Relaxed point defects in Al6Ni6Si2Ir (R3m)

Each is one defect in a periodic cell, named by the atoms that it adds and removes. Nearby atoms may have rearranged, and its site needn't be the most stable one. Unless it was free, the lattice is the bulk crystal's, which may come from another functional.

One interstitial He atom (Al24HeIr4Ni24Si8), relaxed in r2SCAN with the lattice free:
61
Lattice="-4.0446 -7.0055 0 0 14.0109 0 0 -18.6813 -13.149" pbc="T T T"
Al -2.061 -17.519 -12.423
Al -0.012 -14.032 -12.415
Al -2.009 -10.514 -12.423
Al -0.012 -7.056 -12.423
Ir -2.031 -12.866 -11.454
Ir -2.038 -5.861 -11.454
Ir -0.012 -2.352 -11.454
Ir -0.012 -9.361 -11.445
Al -2.032 -15.198 -10.62
Al -0.012 -11.7 -10.62
Al -2.038 -8.192 -10.621
Al -0.012 -4.691 -10.593
Ni -2.031 -10.527 -9.736
Ni -0.012 -7.03 -9.736
Ni -2.038 -3.522 -9.736
Ni -0.012 -0.021 -9.733
Al -2.036 -12.863 -8.916
Al -0.012 -9.361 -8.911
Al -2.033 -5.858 -8.916
Al -0.012 -2.357 -8.916
Ni -2.034 -8.194 -8.05
Ni -0.012 -4.691 -8.04
Ni -2.035 -1.189 -8.05
Ni -0.012 2.315 -8.05
Si -2.034 -10.529 -7.324
Si -0.012 -7.027 -7.324
Si -2.035 -3.523 -7.324
Si -0.012 -0.021 -7.337
Ni -2.035 -5.859 -6.52
Ni -0.012 -2.356 -6.52
Ni -2.034 1.147 -6.52
Ni -0.012 4.65 -6.516
Al -2.032 -8.195 -5.615
Al -0.012 -4.691 -5.617
Al -2.037 -1.19 -5.615
Al -0.012 2.317 -5.615
Ni -2.037 -10.53 -4.954
Ni -0.012 -7.024 -4.954
Ni -2.033 -3.525 -4.954
Ni -0.012 -0.021 -4.99
Al -2.036 -5.86 -4.052
Al -0.012 -2.354 -4.052
Al -2.033 1.146 -4.052
Al -0.012 4.65 -4.048
Ni -2.037 -1.19 -3.082
Ni -0.012 2.317 -3.082
Ni -2.032 5.816 -3.082
Ni -0.012 9.32 -3.102
Al -2.031 -3.526 -2.354
Al -0.012 -0.021 -2.422
Al -2.038 3.48 -2.354
Al -0.012 6.989 -2.354
Ni -2.045 1.153 -1.633
Ni -0.012 4.65 -1.623
Ni -2.024 8.158 -1.633
Ni -0.012 11.643 -1.633
Si -2.082 -1.216 -0.753
Si -0.012 2.369 -0.753
Si -1.987 5.79 -0.753
Si -0.012 9.32 -0.757
He -0.012 -0.021 -0.028
